Relaxed structures from a DFT study of the reaction H2O(g) → OH* + H* (dissociative adsorption) at two bonded surface atoms (bare Ge and bare Ge) on otherwise H-covered Ge(110)

They can include metastable forms and reference structures, such as a clean host or a free molecule. Learned potentials proposed many of the starting structures, and made any amorphous part.

A slab (Ge60H24O), relaxed in r2SCAN+rVV10 with the first 24 atoms held:
85
Lattice="12.0007 0 0 0 11.3144 0 0 0 25" pbc="T T F"
H 0 0.889 6
H 4 0.889 6
H 8.001 0.889 6
H 2 3.354 6
H 6 3.354 6
H 10.001 3.354 6
H 0 6.546 6
H 4 6.546 6
H 8.001 6.546 6
H 2 9.011 6
H 6 9.011 6
H 10.001 9.011 6
Ge 0 0 7.257
Ge 4 0 7.257
Ge 8.001 0 7.257
Ge 2 4.243 7.257
Ge 6 4.243 7.257
Ge 10.001 4.243 7.257
Ge 0 5.657 7.257
Ge 4 5.657 7.257
Ge 8.001 5.657 7.257
Ge 2 9.9 7.257
Ge 6 9.9 7.257
Ge 10.001 9.9 7.257
Ge 4.005 1.415 9.235
Ge 7.995 1.41 9.242
Ge 11.998 1.415 9.235
Ge 2 2.821 9.224
Ge 6.002 2.832 9.239
Ge 9.996 2.827 9.238
Ge 0 7.077 9.233
Ge 4.003 7.07 9.246
Ge 8 7.073 9.237
Ge 2.004 8.483 9.235
Ge 6 8.484 9.237
Ge 9.999 8.487 9.238
Ge 5.996 4.248 11.229
Ge 2.01 4.265 11.189
Ge 9.995 4.252 11.222
Ge 7.994 5.669 11.235
Ge 11.998 5.664 11.226
Ge 2.007 9.887 11.234
Ge 5.995 9.874 11.245
Ge 9.997 9.9 11.233
Ge 0.006 11.306 11.222
Ge 4.006 11.302 11.219
Ge 7.99 11.308 11.238
Ge 4.008 5.68 11.262
Ge 4.026 1.429 13.189
Ge 7.985 1.427 13.219
Ge 11.999 1.435 13.195
Ge 2.017 2.827 13.166
Ge 9.992 2.832 13.209
Ge 6.004 2.871 13.241
Ge 0.003 7.083 13.22
Ge 7.993 7.066 13.247
Ge 5.963 8.45 13.244
Ge 2.03 8.461 13.222
Ge 9.991 8.487 13.23
Ge 3.983 6.974 13.354
Ge 2.166 4.469 14.969
Ge 7.993 0.003 15.195
Ge 9.995 4.247 15.186
Ge 5.902 4.315 15.209
Ge 0.012 5.615 15.182
Ge 7.976 5.612 15.206
Ge 2.002 9.914 15.182
Ge 6.005 9.914 15.201
Ge 9.991 9.932 15.198
Ge 0.005 11.304 15.154
Ge 4.001 11.303 15.156
Ge 4.042 5.924 15.657
H 0.03 0.917 16.412
H 3.98 0.912 16.416
H 6.036 3.343 16.41
H 10.027 3.337 16.432
H 0.056 6.506 16.438
H 8.026 6.524 16.449
H 7.992 0.889 16.455
H 1.242 2.407 16.464
H 1.996 9.057 16.461
H 5.982 9.055 16.479
H 10.023 9.054 16.464
H 2.782 2.418 16.583
O 2.003 3.003 16.589

A slab (Ge60H24O), relaxed in r2SCAN+rVV10 with the first 24 atoms held:
85
Lattice="12.0007 0 0 0 11.3144 0 0 0 25" pbc="T T F"
H 0 0.889 6
H 4 0.889 6
H 8.001 0.889 6
H 2 3.354 6
H 6 3.354 6
H 10.001 3.354 6
H 0 6.546 6
H 4 6.546 6
H 8.001 6.546 6
H 2 9.011 6
H 6 9.011 6
H 10.001 9.011 6
Ge 0 0 7.257
Ge 4 0 7.257
Ge 8.001 0 7.257
Ge 2 4.243 7.257
Ge 6 4.243 7.257
Ge 10.001 4.243 7.257
Ge 0 5.657 7.257
Ge 4 5.657 7.257
Ge 8.001 5.657 7.257
Ge 2 9.9 7.257
Ge 6 9.9 7.257
Ge 10.001 9.9 7.257
Ge 4.004 1.416 9.233
Ge 7.997 1.413 9.239
Ge 11.998 1.415 9.237
Ge 2 2.822 9.229
Ge 6.001 2.831 9.237
Ge 9.997 2.828 9.237
Ge 0 7.075 9.235
Ge 4.001 7.069 9.246
Ge 8.001 7.072 9.237
Ge 2.002 8.483 9.234
Ge 6 8.482 9.236
Ge 9.999 8.486 9.237
Ge 7.995 -0.001 11.235
Ge 5.996 4.246 11.227
Ge 9.995 4.248 11.225
Ge 2.008 4.258 11.205
Ge 7.994 5.665 11.233
Ge 11.997 5.66 11.227
Ge 2.002 9.891 11.229
Ge 6.001 9.884 11.235
Ge 9.999 9.9 11.232
Ge 0.004 11.311 11.228
Ge 4.005 11.301 11.214
Ge 4.007 5.676 11.26
Ge 4.027 1.422 13.188
Ge 7.987 1.426 13.221
Ge 11.99 1.419 13.22
Ge 2.01 2.807 13.184
Ge 9.994 2.83 13.214
Ge 6.003 2.866 13.239
Ge 0.001 7.079 13.219
Ge 7.992 7.066 13.24
Ge 2.021 8.466 13.214
Ge 5.975 8.466 13.232
Ge 9.989 8.482 13.224
Ge 3.992 7.009 13.324
Ge 2.186 4.499 14.936
Ge 3.989 11.286 15.146
Ge 9.997 4.245 15.192
Ge 5.899 4.329 15.192
Ge 0.016 5.609 15.183
Ge 7.98 5.615 15.201
Ge 1.984 9.906 15.178
Ge 6.005 9.916 15.199
Ge 9.991 9.918 15.193
Ge 7.998 11.312 15.194
Ge 11.993 11.3 15.188
Ge 4.051 5.958 15.602
H 0.007 0.884 16.442
H 3.956 0.903 16.404
H 2.755 2.311 16.439
H 10.016 3.342 16.44
H 5.996 3.37 16.41
H 0.068 6.508 16.435
H 8.019 6.528 16.444
H 2.005 9.036 16.449
H 8.001 0.885 16.453
H 5.981 9.046 16.469
H 9.998 9.03 16.453
O 2.259 3.122 16.664
H 2.799 3.571 17.331

A slab (Ge60H24O), relaxed in r2SCAN+rVV10 with the first 24 atoms held:
85
Lattice="12.0007 0 0 0 11.3144 0 0 0 25" pbc="T T F"
H 0 0.889 6
H 4 0.889 6
H 8.001 0.889 6
H 2 3.354 6
H 6 3.354 6
H 10.001 3.354 6
H 0 6.546 6
H 4 6.546 6
H 8.001 6.546 6
H 2 9.011 6
H 6 9.011 6
H 10.001 9.011 6
Ge 0 0 7.257
Ge 4 0 7.257
Ge 8.001 0 7.257
Ge 2 4.243 7.257
Ge 6 4.243 7.257
Ge 10.001 4.243 7.257
Ge 0 5.657 7.257
Ge 4 5.657 7.257
Ge 8.001 5.657 7.257
Ge 2 9.9 7.257
Ge 6 9.9 7.257
Ge 10.001 9.9 7.257
Ge 4.007 1.414 9.238
Ge 7.992 1.412 9.24
Ge 11.997 1.415 9.235
Ge 2 2.817 9.229
Ge 5.999 2.834 9.238
Ge 9.996 2.826 9.237
Ge 0.002 7.079 9.229
Ge 4.002 7.074 9.242
Ge 8.002 7.074 9.237
Ge 2.004 8.487 9.235
Ge 6.002 8.485 9.238
Ge 10.001 8.49 9.239
Ge 0.012 0.011 11.232
Ge 4.01 0.003 11.234
Ge 7.991 0.004 11.242
Ge 5.997 4.243 11.233
Ge 2.01 4.256 11.208
Ge 9.997 4.251 11.22
Ge -0.001 5.663 11.219
Ge 4.005 5.669 11.25
Ge 7.996 5.664 11.231
Ge 2.01 9.906 11.221
Ge 5.991 9.878 11.244
Ge 10.001 9.917 11.225
Ge 0.001 1.436 13.226
Ge 4.038 1.397 13.242
Ge 7.996 1.435 13.227
Ge 2.038 2.814 13.224
Ge 10.006 2.842 13.212
Ge 6.004 2.861 13.246
Ge 7.996 7.068 13.231
Ge 11.989 7.119 13.178
Ge 2.003 8.499 13.216
Ge 5.974 8.454 13.247
Ge 9.973 8.509 13.216
Ge 3.946 7.009 13.303
Ge 2.216 4.618 14.848
Ge 0.044 5.663 15.149
Ge 5.948 4.323 15.198
Ge 10.037 4.273 15.177
Ge 8.013 5.63 15.196
Ge 1.984 9.912 15.197
Ge 6.008 9.903 15.205
Ge 9.998 9.933 15.19
Ge 0.001 11.313 15.187
Ge 3.998 11.274 15.223
Ge 7.995 11.309 15.188
Ge 4.096 5.936 15.624
H 0 0.902 16.436
H 7.987 0.881 16.448
H 6.051 3.384 16.421
H 10.075 3.386 16.435
H 8.044 6.547 16.436
H 0.096 6.573 16.39
H 1.926 9.006 16.433
H 10.006 9.033 16.439
H 3.994 0.879 16.458
H 6.062 9.016 16.459
H 3.878 7.888 17.526
O 3.849 8.626 18.151
H 4.609 8.479 18.721
